Relaxed point defects in ZnZr8N4 (I4/m)

Each is one defect in a periodic cell, named by the atoms that it adds and removes. Nearby atoms may have rearranged, and its site needn't be the most stable one. Unless it was free, the lattice is the bulk crystal's, which may come from another functional.

Pd in place of one Zn atom (N20PdZn4Zr40), relaxed in r2SCAN:
65
Lattice="0 11.3132 0 5.6566 -5.6566 8.2322 22.6264 0 16.4644" pbc="T T T"
Pd 0.005 0.002 0.004
Zr 2.058 1.637 1.649
N 2.078 3.905 1.647
Zr 1.81 6.123 1.645
Zr 1.64 9.261 1.649
Zr 3.847 -0.465 3.298
N 3.587 1.75 3.293
Zr 3.602 4.02 3.293
Zr 4.022 7.717 3.294
N 3.912 -2.072 4.943
Zr 5.194 1.815 4.937
Zr 6.128 9.502 4.937
Zn 5.66 5.659 4.956
Zr 7.467 0.466 6.589
Zr 7.297 3.604 6.586
Zr 7.715 7.295 6.585
N 7.735 9.562 6.588
Zr 6.128 -1.823 8.233
Zr 9.263 -1.638 8.234
N 7.405 2.086 8.233
Zr 9.678 2.056 8.234
Zr 9.492 5.191 8.233
N 9.233 7.403 8.233
Zn 11.317 0.002 9.873
N 9.564 3.584 9.879
Zr 11.781 3.852 9.878
Zr 10.853 7.465 9.878
N 13.07 7.734 9.879
Zr 12.956 -2.056 11.526
Zr 13.375 1.641 11.526
N 13.391 3.91 11.524
Zr 13.131 6.126 11.53
N 15.225 9.242 11.524
N 13.066 -3.58 13.175
Zr 15.161 -0.465 13.169
N 14.9 1.751 13.175
Zr 14.916 4.021 13.174
Zr 15.336 7.717 13.173
N 15.221 -2.073 14.82
Zr 17.437 -1.805 14.822
Zr 16.51 1.809 14.822
N 18.727 2.077 14.82
Zn 16.973 5.659 14.827
N 19.058 -1.742 16.466
Zr 18.799 0.47 16.465
Zr 18.613 3.605 16.466
N 20.886 3.575 16.466
Zr 19.027 7.298 16.466
Zr 22.162 7.484 16.465
N 20.555 -3.901 18.111
Zr 20.575 -1.634 18.114
Zr 20.994 2.057 18.114
Zr 20.824 5.195 18.11
Zn 22.63 0.002 19.741
Zr 22.163 -3.841 19.762
Zr 23.097 3.846 19.763
N 24.379 7.732 19.757
Zr 24.268 -2.055 21.406
Zr 24.688 1.64 21.405
N 24.704 3.91 21.407
Zr 24.444 6.126 21.401
Zr 26.65 -3.599 23.05
Zr 26.232 4.022 23.05
Zr 26.48 -0.462 23.054
N 26.211 1.755 23.052

Pd in place of one Zr atom (N20PdZn5Zr39), relaxed in r2SCAN:
65
Lattice="0 11.3132 0 5.6566 -5.6566 8.2322 22.6264 0 16.4644" pbc="T T T"
Zr 2.046 1.642 1.666
N 2.126 3.932 1.704
Zr 1.776 6.091 1.65
Zr 1.662 9.239 1.656
Zr 3.86 -0.46 3.296
N 3.583 1.765 3.299
Zr 3.636 4.036 3.347
Zr 4.031 7.715 3.312
Zr 5.192 1.834 4.946
Zr 6.15 9.495 4.891
N 3.95 -2.069 4.992
Zn 5.67 5.656 4.965
N 7.805 9.592 6.517
Zr 7.433 0.432 6.585
Zr 7.317 3.582 6.579
Zr 7.703 7.306 6.568
Zr 9.171 -1.641 8.232
Zr 9.653 2.041 8.233
N 7.394 2.058 8.233
Zr 9.476 5.212 8.233
Zn 5.669 5.552 8.232
N 9.191 7.438 8.232
Pd 6.133 -1.969 8.279
Zn 11.281 0.01 9.879
N 9.567 3.582 9.88
Zr 11.772 3.845 9.879
Zr 10.844 7.478 9.875
N 13.076 7.756 9.871
Zr 12.97 -2.039 11.514
Zr 13.374 1.625 11.518
N 13.39 3.907 11.518
Zr 13.135 6.143 11.504
N 15.26 9.244 11.476
Zr 14.952 4.037 13.115
N 13.067 -3.587 13.16
Zr 15.17 -0.46 13.171
N 14.898 1.766 13.166
Zr 15.343 7.714 13.155
N 15.223 -2.075 14.818
Zr 17.428 -1.812 14.818
Zr 16.502 1.82 14.821
N 18.735 2.099 14.828
Zn 16.937 5.668 14.819
N 19.018 -1.751 16.465
Zr 18.782 0.483 16.465
Zr 18.539 3.628 16.465
N 20.837 3.626 16.466
Zr 19.033 7.284 16.464
Zr 22.156 7.557 16.466
N 20.542 -3.915 18.115
Zr 20.558 -1.634 18.104
Zr 20.996 2.057 18.07
Zr 20.895 5.193 18.052
Zn 22.643 0 19.731
Zr 22.163 -3.825 19.753
Zr 23.117 3.84 19.812
N 24.382 7.727 19.771
Zr 24.287 -2.04 21.417
Zr 24.687 1.624 21.412
N 24.7 3.907 21.411
Zr 24.45 6.143 21.426
N 26.2 1.741 23.048
Zr 26.656 -3.597 23.099
Zr 26.557 -0.465 23.114
Zr 26.214 4.022 23.056

Pd in place of one N atom (N19PdZn5Zr40), relaxed in r2SCAN:
65
Lattice="0 11.3132 0 5.6566 -5.6566 8.2322 22.6264 0 16.4644" pbc="T T T"
Zr 2.045 1.634 1.65
N 2.082 3.886 1.643
Zr 1.758 6.066 1.801
Zr 1.422 9.516 1.946
Zr 3.966 7.764 3.249
Zr 3.831 -0.473 3.299
N 3.579 1.741 3.275
Zr 3.611 4.025 3.296
Zn 5.526 5.811 4.828
N 3.903 -2.068 4.945
Zr 5.159 1.795 4.908
Zr 6.126 9.47 4.931
Zr 7.079 3.859 6.289
Zr 7.415 0.41 6.434
Zr 7.701 7.291 6.585
N 7.739 9.543 6.592
Zr 6.136 -1.81 8.234
Zr 9.26 -1.673 8.234
Zr 10.248 1.85 8.234
Pd 7.855 2.38 8.234
Zr 9.376 5.053 8.234
N 9.225 7.357 8.234
Zr 10.84 7.43 9.848
N 9.583 3.561 9.893
Zr 11.797 3.888 9.868
N 13.073 7.723 9.863
Zn 11.383 -0.129 9.971
Zr 12.956 -2.079 11.496
Zr 13.349 1.617 11.517
N 13.387 3.886 11.517
Zr 13.133 6.111 11.511
N 15.216 9.245 11.522
N 13.039 -3.6 13.121
Zr 15.144 -0.473 13.168
N 14.892 1.741 13.192
Zr 14.924 4.025 13.171
Zr 15.279 7.765 13.218
Zn 17.039 5.528 14.728
N 15.24 -2.095 14.807
Zr 17.453 -1.769 14.832
N 18.73 2.066 14.836
Zr 16.496 1.774 14.851
N 19.082 -1.728 16.466
Zn 22.57 0.073 16.466
Zr 18.83 0.484 16.466
Zr 18.602 3.601 16.466
N 20.882 3.585 16.466
Zr 19.079 7.3 16.466
Zr 22.158 7.459 16.466
N 20.565 -3.909 18.13
Zr 20.571 -1.642 18.117
Zr 21.01 2.056 18.112
Zr 20.831 5.187 18.108
Zr 22.129 -3.861 19.791
Zr 23.096 3.814 19.768
N 24.353 7.713 19.811
Zn 22.496 0.154 19.872
Zr 24.269 -2.079 21.436
Zr 24.662 1.617 21.414
N 24.7 3.886 21.414
Zr 24.446 6.111 21.421
N 26.222 1.747 23.033
Zr 26.227 4.014 23.046
Zr 26.667 -3.601 23.051
Zr 26.487 -0.47 23.056

Pb in place of one Zn atom (N20PbZn4Zr40), relaxed in r2SCAN:
65
Lattice="0 11.3132 0 5.6566 -5.6566 8.2322 22.6264 0 16.4644" pbc="T T T"
N 2.083 3.918 1.645
Zr 1.818 6.118 1.645
Zr 2.093 1.672 1.671
Zr 1.674 9.226 1.671
Zr 3.844 -0.462 3.296
N 3.603 1.759 3.3
Zr 3.611 4.029 3.297
Zr 4.03 7.708 3.296
Zn 5.66 5.658 4.844
N 3.904 -2.056 4.936
Zr 5.196 1.818 4.94
Zr 6.125 9.499 4.939
Zr 7.475 0.461 6.59
Zr 7.331 3.569 6.564
Zr 7.75 7.329 6.564
N 7.74 9.574 6.589
Pb 5.661 -5.654 8.234
Zr 6.125 -1.816 8.234
Zr 9.276 -1.624 8.233
Zr 9.691 2.043 8.234
N 7.418 2.068 8.234
Zr 9.499 5.194 8.234
N 9.251 7.416 8.234
Zn 11.317 0.002 9.891
N 9.576 3.58 9.878
Zr 11.775 3.845 9.878
Zr 10.858 7.473 9.877
N 13.058 7.738 9.877
Zr 12.947 -2.048 11.529
Zr 13.367 1.633 11.529
N 13.375 3.902 11.532
Zr 13.133 6.123 11.527
N 15.217 9.258 11.531
N 13.074 -3.597 13.168
Zr 15.157 -0.462 13.172
N 14.916 1.759 13.168
Zr 14.925 4.029 13.17
Zr 15.343 7.708 13.171
N 15.233 -2.077 14.822
Zr 17.432 -1.812 14.821
Zr 16.514 1.816 14.822
N 18.715 2.081 14.822
Zn 16.974 5.658 14.809
N 19.039 -1.756 16.466
Zr 18.791 0.467 16.466
Zr 18.6 3.617 16.466
N 20.873 3.593 16.466
Zr 19.014 7.285 16.466
Zr 22.165 7.476 16.466
N 20.551 -3.913 18.11
Zr 20.541 -1.668 18.135
Zr 20.96 2.091 18.135
Zr 20.816 5.2 18.11
Zr 22.166 -3.838 19.759
Zr 23.095 3.843 19.76
N 24.387 7.716 19.764
Zn 22.63 0.002 19.854
Zr 24.26 -2.047 21.403
Zr 24.68 1.633 21.403
N 24.688 3.902 21.4
Zr 24.446 6.123 21.404
Zr 26.617 -3.565 23.028
Zr 26.197 3.989 23.029
Zr 26.472 -0.457 23.054
N 26.208 1.743 23.054

Pb in place of one Zr atom (N20PbZn5Zr39), relaxed in r2SCAN:
65
Lattice="0 11.3132 0 5.6566 -5.6566 8.2322 22.6264 0 16.4644" pbc="T T T"
Zr 2.013 1.606 1.626
Zr 1.824 6.056 1.647
Zr 1.616 9.222 1.643
N 1.913 3.832 1.745
Zr 3.535 4.007 3.231
Zr 3.818 -0.468 3.276
N 3.575 1.76 3.251
Zr 3.987 7.704 3.299
N 3.86 -2.075 4.932
Zr 5.182 1.792 4.927
Zn 5.677 5.664 4.907
Zr 6.058 9.499 4.898
N 7.57 9.488 6.488
Zr 7.48 0.4 6.586
Zr 7.272 3.565 6.59
Zr 7.67 7.263 6.606
Zr 6.136 -1.847 8.232
Pb 10.003 -1.034 8.232
N 7.421 2.011 8.232
Zr 9.684 2.056 8.232
Zr 9.49 5.119 8.232
N 9.132 7.251 8.232
Zr 10.769 7.498 9.823
N 9.552 3.556 9.889
Zr 11.778 3.807 9.876
N 13.015 7.729 9.874
Zn 11.567 0.203 10.134
Zr 12.943 -2.085 11.536
N 13.381 3.913 11.533
Zr 13.086 6.112 11.503
N 15.173 9.238 11.532
Zr 13.427 1.683 11.551
N 13.044 -3.632 13.182
Zr 15.131 -0.468 13.188
N 14.888 1.76 13.214
Zr 14.849 4.007 13.234
Zr 15.301 7.704 13.166
Zn 17.223 5.86 14.562
N 15.208 -2.101 14.808
Zr 17.435 -1.849 14.821
N 18.672 2.073 14.823
Zr 16.426 1.841 14.873
N 19.063 -1.75 16.464
Zn 22.603 -0.015 16.464
Zr 18.743 0.459 16.464
Zr 18.645 3.594 16.464
N 20.882 3.567 16.464
Zr 19.046 7.307 16.464
Zr 22.173 7.427 16.464
N 20.581 -3.892 18.119
Zr 20.583 -1.618 18.121
Zr 20.963 2.033 18.109
Zr 20.792 5.184 18.109
N 24.357 7.681 19.747
Zr 22.152 -3.865 19.769
Zn 22.647 0.008 19.789
Zr 23.028 3.843 19.798
Zr 24.256 -2.085 21.393
Zr 24.74 1.683 21.378
N 24.694 3.913 21.396
Zr 24.399 6.112 21.425
N 26.238 1.765 23.042
Zr 26.24 4.038 23.04
Zr 26.62 -3.624 23.052
Zr 26.449 -0.472 23.052

Pb in place of one N atom (N19PbZn5Zr40), relaxed in r2SCAN:
65
Lattice="0 11.3132 0 5.6566 -5.6566 8.2322 22.6264 0 16.4644" pbc="T T T"
N 2.105 3.872 1.644
Zr 2.058 1.638 1.654
Zr 1.803 6.041 1.857
Zr 3.838 -0.481 3.295
N 3.596 1.736 3.269
Zr 3.636 4.013 3.318
Zr 3.981 7.773 3.254
Zn 5.471 5.866 4.792
N 3.913 -2.072 4.943
Zr 5.156 1.78 4.906
Zr 6.139 9.464 4.936
Zr 6.983 3.954 6.146
Zr 7.459 0.384 6.378
Zr 7.715 7.295 6.581
N 7.761 9.529 6.591
Zr 6.147 -1.789 8.234
Zr 9.267 -1.655 8.234
Zr 10.322 1.816 8.234
Pb 7.696 2.399 8.234
Zr 9.369 5.019 8.234
N 9.227 7.342 8.234
Zr 10.843 7.412 9.836
N 9.663 3.614 9.942
Zr 11.834 3.889 9.87
N 13.087 7.71 9.857
Zn 11.357 -0.139 9.989
Zr 12.959 -2.077 11.449
Zr 13.329 1.59 11.517
N 13.397 3.877 11.524
Zr 13.149 6.112 11.501
N 15.226 9.241 11.524
N 13.043 -3.581 13.091
Zr 14.95 4.013 13.149
Zr 15.151 -0.481 13.172
N 14.909 1.736 13.198
Zr 15.294 7.773 13.213
Zn 17.013 5.518 14.71
N 15.319 -2.042 14.758
Zr 17.49 -1.768 14.829
N 18.744 2.053 14.842
Zr 16.5 1.756 14.863
N 19.09 -1.735 16.466
Zn 22.543 0.082 16.466
Zr 18.842 0.487 16.466
Zr 18.594 3.607 16.466
N 20.893 3.58 16.466
Zr 19.041 7.266 16.466
Zr 22.014 7.443 16.466
Zr 20.568 -1.64 18.12
Zr 21.03 2.051 18.106
Zr 20.833 5.168 18.103
N 20.542 -3.926 18.161
Zr 23.952 9.611 18.553
Zr 22.126 -3.877 19.794
Zr 23.109 3.808 19.763
N 24.356 7.732 19.841
Zn 22.441 0.209 19.908
Zr 24.642 1.59 21.415
N 24.71 3.877 21.407
Zr 24.462 6.112 21.43
Zr 24.272 -2.077 21.482
N 26.199 1.731 23.002
Zr 26.224 4.017 23.044
Zr 26.687 -3.606 23.058
Zr 26.49 -0.489 23.06

Mo in place of one Zn atom (MoN20Zn4Zr40), relaxed in r2SCAN:
65
Lattice="0 11.3132 0 5.6566 -5.6566 8.2322 22.6264 0 16.4644" pbc="T T T"
Mo 0 0 0
Zr 2.025 1.603 1.625
N 2.069 3.902 1.649
Zr 1.799 6.13 1.64
Zr 1.603 9.288 1.625
Zr 3.849 -0.464 3.29
N 3.589 1.751 3.301
Zr 3.586 4.013 3.294
Zr 4.013 7.727 3.294
N 3.905 -2.068 4.931
Zr 5.193 1.808 4.943
Zr 6.12 9.506 4.943
Zn 5.657 5.657 5.032
Zr 7.456 0.473 6.592
Zr 7.26 3.631 6.607
Zr 7.682 7.26 6.607
N 7.725 9.558 6.583
Zr 6.134 -1.846 8.232
Zr 9.248 -1.635 8.232
N 7.409 2.062 8.232
Zr 9.679 2.065 8.232
Zr 9.467 5.18 8.232
N 9.251 7.409 8.232
Zn 11.313 0 9.874
N 9.558 3.588 9.881
Zr 11.787 3.858 9.872
Zr 10.84 7.456 9.872
N 13.068 7.725 9.881
Zr 12.956 -2.07 11.526
Zr 13.384 1.643 11.526
N 13.381 3.905 11.533
Zr 13.121 6.12 11.522
N 15.218 9.245 11.533
N 13.065 -3.589 13.164
Zr 15.162 -0.464 13.175
N 14.902 1.751 13.164
Zr 14.899 4.013 13.17
Zr 15.327 7.727 13.17
N 15.215 -2.069 14.816
Zr 17.443 -1.799 14.824
Zr 16.496 1.799 14.824
N 18.725 2.069 14.816
Zn 16.97 5.657 14.823
N 19.032 -1.752 16.464
Zr 18.816 0.477 16.464
Zr 18.604 3.592 16.464
N 20.874 3.594 16.464
Zr 19.035 7.291 16.464
Zr 22.149 7.503 16.464
N 20.558 -3.902 18.113
Zr 20.601 -1.603 18.09
Zr 21.023 2.025 18.09
Zr 20.827 5.183 18.105
Zn 22.626 0 19.664
Zr 22.163 -3.849 19.754
Zr 23.09 3.849 19.754
N 24.378 7.724 19.765
Zr 24.27 -2.07 21.402
Zr 24.697 1.643 21.402
N 24.694 3.905 21.396
Zr 24.434 6.12 21.407
N 26.214 1.755 23.048
Zr 26.68 -3.631 23.071
Zr 26.484 -0.473 23.056
Zr 26.258 4.054 23.071

Mo in place of one Zr atom (MoN20Zn5Zr39), relaxed in r2SCAN:
65
Lattice="0 11.3132 0 5.6566 -5.6566 8.2322 22.6264 0 16.4644" pbc="T T T"
Zr 2.018 1.652 1.613
N 2.042 3.903 1.619
Zr 1.76 6.098 1.622
Zr 1.649 9.256 1.657
Zr 3.849 -0.457 3.286
N 3.577 1.759 3.278
Zr 3.591 4.031 3.287
Zr 4.021 7.71 3.294
Zr 5.194 1.84 4.928
Zn 5.655 5.636 4.935
Zr 6.131 9.494 4.936
N 3.927 -2.069 4.953
Zr 7.416 0.442 6.613
Zr 7.306 3.599 6.578
Zr 7.674 7.309 6.622
N 7.699 9.56 6.615
Mo 6.124 -1.837 8.234
Zr 9.224 -1.623 8.234
Zr 9.66 2.047 8.234
N 7.399 2.07 8.234
Zr 9.497 5.199 8.234
N 9.236 7.427 8.234
Zn 11.314 -0.009 9.88
N 9.565 3.584 9.88
Zr 11.778 3.848 9.882
Zr 10.852 7.488 9.872
N 13.098 7.737 9.873
Zr 12.97 -2.05 11.515
Zr 13.377 1.635 11.538
N 13.376 3.907 11.531
Zr 13.128 6.137 11.516
N 15.24 9.244 11.514
N 13.064 -3.581 13.169
Zr 15.163 -0.457 13.181
N 14.89 1.758 13.189
Zr 14.904 4.031 13.18
Zr 15.334 7.71 13.173
N 15.222 -2.073 14.819
Zr 17.435 -1.809 14.817
Zr 16.508 1.831 14.827
N 18.754 2.081 14.826
Zn 16.97 5.648 14.82
N 19.035 -1.75 16.466
Zr 18.794 0.475 16.466
Zr 18.657 3.611 16.466
N 20.962 3.592 16.466
Zr 19.035 7.286 16.466
Zr 22.152 7.527 16.466
Zn 22.618 11.21 16.466
N 20.546 -3.904 18.118
Zr 20.562 -1.633 18.12
Zr 21.042 2.059 18.094
Zr 20.895 5.2 18.09
Zr 22.163 -3.816 19.772
Zn 22.625 -0.021 19.764
Zr 23.101 3.837 19.763
N 24.377 7.732 19.763
Zr 24.283 -2.05 21.416
Zr 24.691 1.635 21.394
N 24.689 3.907 21.401
Zr 24.441 6.137 21.416
N 26.203 1.752 23.046
Zr 26.219 4.024 23.044
Zr 26.698 -3.598 23.07
Zr 26.551 -0.456 23.073

Mo in place of one N atom (MoN19Zn5Zr40), relaxed in r2SCAN:
65
Lattice="0 11.3132 0 5.6566 -5.6566 8.2322 22.6264 0 16.4644" pbc="T T T"
Zr 2.032 1.642 1.642
N 2.058 3.896 1.638
Zr 1.746 6.129 1.806
Zr 1.419 9.468 1.828
Zr 3.946 7.757 3.199
Zr 3.814 -0.47 3.284
N 3.561 1.747 3.273
Zr 3.583 4.03 3.293
Zn 5.553 5.765 4.836
N 3.898 -2.07 4.929
Zr 5.134 1.8 4.893
Zr 6.114 9.496 4.936
Zr 7.402 0.473 6.429
Zr 7.075 3.812 6.406
Zr 7.689 7.299 6.593
N 7.715 9.553 6.597
Zr 6.118 -1.795 8.234
Zr 9.23 -1.648 8.234
Zr 10.448 1.67 8.233
Mo 8.199 2.385 8.234
Zr 9.427 5.123 8.233
N 9.228 7.405 8.233
N 9.52 3.529 9.823
Zr 11.789 3.888 9.86
Zr 10.828 7.459 9.854
N 13.07 7.724 9.867
Zn 11.416 -0.216 10.065
Zr 12.965 -2.093 11.52
Zr 13.33 1.625 11.51
N 13.369 3.893 11.516
Zr 13.12 6.112 11.488
N 15.211 9.243 11.538
N 12.998 -3.595 13.093
Zr 15.127 -0.47 13.183
N 14.874 1.747 13.195
Zr 14.896 4.03 13.174
Zr 15.258 7.757 13.267
Zn 17.072 5.44 14.634
Zr 17.446 -1.769 14.839
Zr 16.485 1.803 14.845
N 18.726 2.068 14.832
N 15.175 -2.128 14.877
N 19.086 -1.722 16.466
Zn 22.521 0.098 16.466
Zr 18.814 0.487 16.466
Zr 18.602 3.614 16.466
N 20.875 3.587 16.466
Zr 19.133 7.312 16.466
Zr 22.23 7.454 16.466
N 20.58 -3.898 18.136
Zr 20.568 -1.631 18.12
Zr 21 2.069 18.126
Zr 20.815 5.192 18.114
Zr 22.104 -3.856 19.806
Zr 23.084 3.839 19.763
N 24.311 7.718 19.838
Zn 22.523 0.108 19.863
Zr 24.278 -2.093 21.412
Zr 24.643 1.625 21.421
N 24.682 3.893 21.416
Zr 24.433 6.112 21.443
Zr 26.657 -3.588 23.037
Zr 26.472 -0.464 23.05
N 26.236 1.758 23.028
Zr 26.224 4.025 23.044

V in place of one Zn atom (N20VZn4Zr40, net moment 2 μB), relaxed in r2SCAN:
65
Lattice="0 11.3132 0 5.6566 -5.6566 8.2322 22.6264 0 16.4644" pbc="T T T"
Zr 2.066 1.641 1.646
Zr 1.807 6.122 1.644
Zr 1.643 9.253 1.646
N 2.078 3.907 1.65
Zr 3.849 -0.464 3.296
N 3.594 1.752 3.3
Zr 3.602 4.021 3.296
Zr 4.024 7.718 3.296
N 3.91 -2.064 4.935
Zr 5.194 1.815 4.94
Zr 6.127 9.503 4.94
Zn 5.659 5.659 5.037
Zr 7.464 0.465 6.591
Zr 7.299 3.596 6.589
Zr 7.723 7.297 6.589
N 7.735 9.564 6.584
V 5.66 -5.654 8.234
Zr 6.129 -1.846 8.233
Zr 9.262 -1.63 8.234
N 7.418 2.057 8.234
Zr 9.685 2.057 8.233
Zr 9.469 5.191 8.233
N 9.262 7.416 8.234
Zn 11.316 0.002 9.867
N 9.566 3.585 9.882
Zr 11.78 3.856 9.877
Zr 10.854 7.462 9.876
N 13.069 7.733 9.883
Zr 12.954 -2.056 11.528
Zr 13.376 1.639 11.528
N 13.384 3.908 11.532
Zr 13.13 6.125 11.527
N 15.223 9.249 11.532
N 13.068 -3.587 13.167
Zr 15.162 -0.464 13.172
N 14.907 1.752 13.167
Zr 14.916 4.022 13.171
Zr 15.338 7.717 13.171
N 15.222 -2.072 14.817
Zr 17.437 -1.801 14.823
Zr 16.51 1.806 14.823
N 18.725 2.077 14.817
Zn 16.972 5.658 14.832
N 19.028 -1.755 16.466
Zr 18.822 0.47 16.466
Zr 18.606 3.605 16.466
N 20.874 3.603 16.466
Zr 19.028 7.291 16.466
Zr 22.162 7.507 16.466
N 20.556 -3.903 18.115
Zr 20.567 -1.638 18.11
Zr 20.991 2.065 18.111
Zr 20.827 5.196 18.109
Zn 22.629 0.002 19.661
Zr 22.164 -3.842 19.76
Zr 23.097 3.847 19.76
N 24.381 7.726 19.764
Zr 24.267 -2.056 21.403
Zr 24.689 1.638 21.403
N 24.697 3.908 21.4
Zr 24.443 6.125 21.404
N 26.212 1.753 23.049
Zr 26.647 -3.592 23.053
Zr 26.484 -0.461 23.055
Zr 26.224 4.019 23.053

V in place of one Zr atom (N20VZn5Zr39, net moment 1.2 μB), relaxed in r2SCAN:
65
Lattice="0 11.3132 0 5.6566 -5.6566 8.2322 22.6264 0 16.4644" pbc="T T T"
Zr 2.02 1.642 1.625
N 2 3.896 1.596
Zr 1.754 6.101 1.632
Zr 1.648 9.251 1.654
Zr 3.849 -0.457 3.287
N 3.571 1.756 3.279
Zr 3.579 4.027 3.277
Zr 4.02 7.712 3.296
Zr 5.188 1.839 4.927
Zn 5.648 5.631 4.93
Zr 6.13 9.495 4.932
N 3.926 -2.069 4.952
Zr 7.411 0.445 6.6
Zr 7.305 3.594 6.578
Zr 7.677 7.298 6.607
N 7.657 9.552 6.636
V 6.142 -1.83 8.232
Zr 9.199 -1.636 8.232
Zr 9.66 2.046 8.232
N 7.398 2.063 8.232
Zr 9.492 5.199 8.232
N 9.221 7.42 8.232
Zn 11.297 -0.016 9.873
N 9.564 3.579 9.878
Zr 11.775 3.845 9.876
Zr 10.848 7.493 9.867
N 13.093 7.74 9.873
Zr 12.973 -2.051 11.511
Zr 13.374 1.631 11.528
N 13.375 3.905 11.526
Zr 13.125 6.133 11.516
N 15.239 9.244 11.513
N 13.062 -3.585 13.166
Zr 15.162 -0.457 13.178
N 14.884 1.756 13.186
Zr 14.892 4.027 13.187
Zr 15.333 7.712 13.168
N 15.221 -2.077 14.818
Zr 17.432 -1.811 14.821
Zr 16.505 1.836 14.829
N 18.749 2.083 14.824
Zn 16.953 5.641 14.823
N 19.034 -1.75 16.464
Zr 18.793 0.48 16.464
Zr 18.649 3.615 16.464
N 21 3.594 16.464
Zr 19.034 7.279 16.464
Zr 22.152 7.524 16.464
Zn 22.617 11.223 16.464
N 20.547 -3.908 18.116
Zr 20.557 -1.635 18.118
Zr 21.037 2.062 18.087
Zr 20.895 5.192 18.081
Zr 22.158 -3.817 19.77
Zn 22.618 -0.025 19.767
Zr 23.1 3.839 19.765
N 24.376 7.728 19.763
Zr 24.286 -2.051 21.418
Zr 24.687 1.631 21.401
N 24.689 3.905 21.403
Zr 24.438 6.133 21.413
N 26.203 1.749 23.045
Zr 26.214 4.021 23.043
Zr 26.694 -3.595 23.073
Zr 26.552 -0.465 23.079

V in place of one N atom (N19VZn5Zr40, net moment 0.6 μB), relaxed in r2SCAN:
65
Lattice="0 11.3132 0 5.6566 -5.6566 8.2322 22.6264 0 16.4644" pbc="T T T"
Zr 2.039 1.646 1.65
N 2.084 3.873 1.652
Zr 1.652 9.289 1.734
Zr 1.792 6.028 1.992
Zr 3.844 -0.448 3.303
N 3.572 1.756 3.281
Zr 3.614 4.012 3.331
Zr 4.028 7.74 3.292
Zr 5.16 1.849 4.915
Zn 5.637 5.683 4.934
Zr 6.112 9.485 4.91
N 3.909 -2.069 4.951
Zr 7.449 0.371 6.24
Zr 7.309 3.632 6.499
Zr 7.696 7.302 6.582
N 7.74 9.529 6.581
Zr 6.124 -1.694 8.232
Zr 9.215 -1.573 8.232
V 7.561 1.51 8.232
Zr 9.927 2.081 8.232
Zr 9.449 5.174 8.232
Zn 5.673 5.655 8.232
N 9.215 7.434 8.232
Zn 11.361 -0.061 9.926
N 9.589 3.617 9.909
Zr 11.779 3.885 9.89
Zr 10.826 7.492 9.854
N 13.061 7.746 9.863
Zr 12.957 -2.037 11.498
Zr 13.345 1.642 11.522
N 13.385 3.906 11.506
Zr 13.13 6.129 11.465
N 15.223 9.244 11.514
N 13.053 -3.56 13.056
Zr 14.927 4.012 13.133
Zr 15.157 -0.448 13.161
N 14.885 1.756 13.183
Zr 15.341 7.74 13.173
N 15.246 -2.039 14.788
Zr 17.435 -1.771 14.807
Zr 16.483 1.836 14.842
N 18.717 2.089 14.833
Zn 17.017 5.596 14.771
N 19.038 -1.73 16.464
Zr 18.782 0.488 16.464
Zr 18.605 3.604 16.464
N 20.887 3.594 16.464
Zr 18.999 7.308 16.464
Zr 22.064 7.442 16.464
N 20.53 -3.9 18.147
Zr 20.567 -1.622 18.105
Zr 21.012 2.068 18.093
Zr 20.76 5.196 18.124
Zr 22.13 -3.808 19.782
Zn 22.607 0.027 19.762
Zr 23.082 3.829 19.786
N 24.366 7.753 19.873
Zr 24.27 -2.037 21.43
Zr 24.658 1.642 21.406
N 24.698 3.906 21.422
Zr 24.443 6.129 21.463
Zr 26.417 -0.461 23.037
N 26.187 1.756 23.014
Zr 26.668 -3.589 23.068
Zr 26.223 4.034 23.056

Mn in place of one Zn atom (MnN20Zn4Zr40, net moment 3.2 μB), relaxed in r2SCAN:
65
Lattice="0 11.3132 0 5.6566 -5.6566 8.2322 22.6264 0 16.4644" pbc="T T T"
Mn 0 0 0
N 2.074 3.909 1.647
Zr 1.805 6.116 1.643
Zr 2.081 1.658 1.656
Zr 1.658 9.232 1.656
Zr 3.843 -0.466 3.296
N 3.591 1.751 3.298
Zr 3.603 4.024 3.294
Zr 4.024 7.71 3.294
N 3.906 -2.066 4.934
Zr 5.19 1.814 4.936
Zr 6.123 9.499 4.936
Zn 5.657 5.657 5.001
Zr 7.462 0.46 6.589
Zr 7.315 3.575 6.576
Zr 7.738 7.315 6.576
N 7.731 9.565 6.585
Zr 6.122 -1.845 8.232
Zr 9.267 -1.629 8.232
Zr 9.685 2.046 8.232
N 7.413 2.062 8.232
Zr 9.469 5.191 8.232
N 9.251 7.413 8.232
Zn 11.313 0 9.873
N 9.565 3.582 9.879
Zr 11.773 3.851 9.875
Zr 10.853 7.462 9.875
N 13.061 7.731 9.879
Zr 12.946 -2.054 11.526
Zr 13.367 1.633 11.526
N 13.379 3.906 11.53
Zr 13.127 6.123 11.528
N 15.219 9.248 11.53
N 13.064 -3.591 13.166
Zr 15.156 -0.466 13.168
N 14.904 1.751 13.166
Zr 14.916 4.024 13.171
Zr 15.337 7.71 13.171
N 15.222 -2.074 14.817
Zr 17.43 -1.805 14.821
Zr 16.51 1.805 14.821
N 18.718 2.074 14.817
Zn 16.97 5.657 14.824
N 19.032 -1.756 16.464
Zr 18.814 0.466 16.464
Zr 18.598 3.61 16.464
N 20.87 3.595 16.464
Zr 19.016 7.285 16.464
Zr 22.161 7.501 16.464
N 20.552 -3.909 18.111
Zr 20.545 -1.658 18.12
Zr 20.968 2.081 18.12
Zr 20.821 5.197 18.108
Zn 22.626 0 19.695
Zr 22.16 -3.843 19.76
Zr 23.093 3.843 19.76
N 24.377 7.722 19.763
Zr 24.259 -2.054 21.403
Zr 24.68 1.633 21.403
N 24.692 3.906 21.398
Zr 24.44 6.123 21.401
Zr 26.625 -3.575 23.041
N 26.208 1.748 23.05
Zr 26.202 3.999 23.041
Zr 26.477 -0.46 23.053
